Relaxed surfaces of NaIrO3 (Cmcm)

Miller indices refer to the conventional cell with roughly a = 3.0 Å, b = 10.4 Å, c = 7.2 Å. A slab's termination, or an adsorbate's site, needn't be the most stable one. Unless it was free, the lattice is the bulk crystal's, which may come from another functional.

A (010) slab with H added as an adsorbate (1 H, 8 Ir, 8 Na and 24 O atoms), relaxed in r2SCAN with the first 22 atoms held:
41
Lattice="6.1305 0 0 0 7.1628 0 0 0 25.0288" pbc="T T F"
Na 3.05 1.791 6.548
Na 1.494 5.372 6.523
O 1.549 0.319 7.488
O 1.549 3.262 7.489
O 4.579 0.419 7.57
O 4.579 3.162 7.57
O 3.111 5.372 8.02
O 6.075 5.372 8.053
Ir 6.119 0.007 8.703
Ir 3.07 3.598 8.745
Ir 6.119 3.574 8.703
Ir 3.07 7.146 8.745
O 0.053 1.791 9.415
O 3.011 1.791 9.42
O 1.514 3.994 9.895
O 4.612 3.952 9.925
O 1.514 6.75 9.895
O 4.612 6.792 9.924
Na 1.53 1.789 11.243
Na 4.6 1.79 11.235
Na 3.068 5.37 11.286
Na 6.129 5.372 11.294
O 6.129 0.372 12.639
O 0.001 3.206 12.639
O 3.105 0.466 12.689
O 3.109 3.109 12.69
O 4.509 5.369 13.029
O 1.628 5.369 13.098
Ir 1.553 0.001 13.803
Ir 1.556 3.573 13.804
Ir 4.63 3.656 13.832
Ir 4.627 7.083 13.831
O 1.411 1.787 14.593
O 4.854 1.788 14.697
H 5.82 1.787 14.908
O 0.049 4.024 14.979
O 0.045 6.711 14.976
O 3.084 3.876 15.062
O 3.081 6.861 15.06
Na 3.094 1.787 16.008
Na 1.592 5.37 16.006

A (010) slab with OH added as an adsorbate (1 H, 8 Ir, 8 Na and 25 O atoms, net moment 0.1 μB), relaxed in r2SCAN with the first 22 atoms held:
42
Lattice="6.1305 0 0 0 7.1628 0 0 0 25.0288" pbc="T T F"
Na 3.05 1.791 6.548
Na 1.494 5.372 6.523
O 1.549 0.319 7.488
O 1.549 3.262 7.489
O 4.579 0.419 7.57
O 4.579 3.162 7.57
O 3.111 5.372 8.02
O 6.075 5.372 8.053
Ir 6.119 0.007 8.703
Ir 3.07 3.598 8.745
Ir 6.119 3.574 8.703
Ir 3.07 7.146 8.745
O 0.053 1.791 9.415
O 3.011 1.791 9.42
O 1.514 3.994 9.895
O 4.612 3.952 9.925
O 1.514 6.75 9.895
O 4.612 6.792 9.924
Na 1.53 1.789 11.243
Na 4.6 1.79 11.235
Na 3.068 5.37 11.286
Na 6.129 5.372 11.294
O 3.081 0.384 12.602
O 6.116 0.398 12.612
O 3.078 3.192 12.644
O 6.111 3.179 12.653
O 1.542 5.363 13.056
O 4.588 5.361 13.088
Ir 1.53 0.001 13.78
Ir 1.527 3.585 13.82
Ir 4.602 7.154 13.807
Ir 4.596 3.585 13.851
O 1.552 1.783 14.454
O 4.57 1.781 14.501
O 0.014 6.719 14.914
O 3.054 6.742 14.933
O 0.018 4.018 14.963
O 3.039 3.969 15
Na 3.015 1.537 16.321
Na 1.526 5.632 16.422
O 2.012 0.183 17.715
H 1.696 0.36 18.602

A (010) slab (8 Ir, 8 Na and 24 O atoms, net moment 0.1 μB), relaxed in r2SCAN with the first 22 atoms held:
40
Lattice="6.1305 0 0 0 7.1628 0 0 0 25.0288" pbc="T T F"
Na 3.05 1.791 6.548
Na 1.494 5.372 6.523
O 1.549 0.319 7.488
O 1.549 3.262 7.489
O 4.579 0.419 7.57
O 4.579 3.162 7.57
O 3.111 5.372 8.02
O 6.075 5.372 8.053
Ir 6.119 0.007 8.703
Ir 3.07 3.598 8.745
Ir 6.119 3.574 8.703
Ir 3.07 7.146 8.745
O 0.053 1.791 9.415
O 3.011 1.791 9.42
O 1.514 3.994 9.895
O 4.612 3.952 9.925
O 1.514 6.75 9.895
O 4.612 6.792 9.924
Na 1.53 1.789 11.243
Na 4.6 1.79 11.235
Na 3.068 5.37 11.286
Na 6.129 5.372 11.294
O 3.084 0.412 12.635
O 6.116 0.37 12.607
O 3.083 3.17 12.631
O 6.117 3.21 12.604
O 1.586 5.372 13.11
O 4.548 5.371 13.115
Ir 1.529 0.021 13.785
Ir 1.528 3.568 13.781
Ir 4.609 3.59 13.823
Ir 4.61 7.156 13.825
O 1.489 1.796 14.505
O 4.65 1.795 14.47
O 3.048 3.903 15.038
O 0.019 4.002 14.958
O 0.02 6.749 14.96
O 3.051 6.845 15.039
Na 3.105 1.795 16.003
Na 1.546 5.372 15.976
